Relaxed structures from a DFT study of these cases:
- a (110) superlattice of rutile TiO2 and SnO2; 2 and 1 cation planes in turn, stress-free
- rutile SnO2; stress-free

They can include metastable forms, forms that only their symmetry keeps from distorting, and reference structures, such as a clean host or a free molecule. Many lattices were held, and may come from another functional. Learned potentials proposed many of the starting structures, and made any amorphous part.

A crystal, started in the rutile structure (SnTi2O6), loosely relaxed in PBEsol with the lattice free:
{"group": "Cmm2", "cell": {"a": 6.615, "b": 19.732, "c": 3.05}, "sites": [["O", "4d", 0.1967, 0, 0.5099], ["O", "4e", 0, 0.1056, 0.0123], ["O", "4e", 0, 0.2325, 0.0099], ["O", "4e", 0, 0.4309, 0.007], ["O", "8f", 0.1965, 0.3315, 0.5096], ["Sn", "2a", 0, 0, 0.0098], ["Sn", "2b", 0, 0.5, 0.5064], ["Ti", "4e", 0, 0.1694, 0.4643], ["Ti", "4e", 0, 0.332, 0.941]]}

A crystal, started in the rutile structure (SnTi2O6), relaxed in PBEsol with the lattice free:
{"group": "P2/m", "cell": {"a": 6.688, "b": 3.034, "c": 10.377, "beta": 108.67}, "sites": [["O", "2m", 0.0247, 0, 0.6621], ["O", "2m", 0.3039, 0, 0.0024], ["O", "2m", 0.3574, 0, 0.3371], ["O", "2n", 0.0676, 0.5, 0.1389], ["O", "2n", 0.266, 0.5, 0.5362], ["O", "2n", 0.3888, 0.5, 0.7879], ["Sn", "1a", 0, 0, 0], ["Sn", "1e", 0.5, 0.5, 0], ["Ti", "2m", 0.2984, 0, 0.6625], ["Ti", "2n", 0.1904, 0.5, 0.3383]]}

A crystal, started in the rutile structure (SnTi2O6), relaxed in r2SCAN+rVV10 with the lattice free:
{"group": "P2/m", "cell": {"a": 6.64, "b": 3.039, "c": 10.354, "beta": 108.61}, "sites": [["O", "2m", 0.0251, 0, 0.6625], ["O", "2m", 0.3036, 0, 0.0017], ["O", "2m", 0.3597, 0, 0.3368], ["O", "2n", 0.068, 0.5, 0.1383], ["O", "2n", 0.2664, 0.5, 0.536], ["O", "2n", 0.3903, 0.5, 0.7888], ["Sn", "1a", 0, 0, 0], ["Sn", "1e", 0.5, 0.5, 0], ["Ti", "2m", 0.3028, 0, 0.6627], ["Ti", "2n", 0.1887, 0.5, 0.3376]]}

A crystal, started in the rutile structure (SnTi2O6), relaxed in LDA with the lattice free:
{"group": "P2/m", "cell": {"a": 6.596, "b": 3.013, "c": 10.289, "beta": 108.55}, "sites": [["O", "2m", 0.0237, 0, 0.6618], ["O", "2m", 0.3037, 0, 0.0025], ["O", "2m", 0.361, 0, 0.337], ["O", "2n", 0.0678, 0.5, 0.1392], ["O", "2n", 0.2667, 0.5, 0.5362], ["O", "2n", 0.3891, 0.5, 0.7884], ["Sn", "1a", 0, 0, 0], ["Sn", "1e", 0.5, 0.5, 0], ["Ti", "2m", 0.3031, 0, 0.6623], ["Ti", "2n", 0.1888, 0.5, 0.338]]}
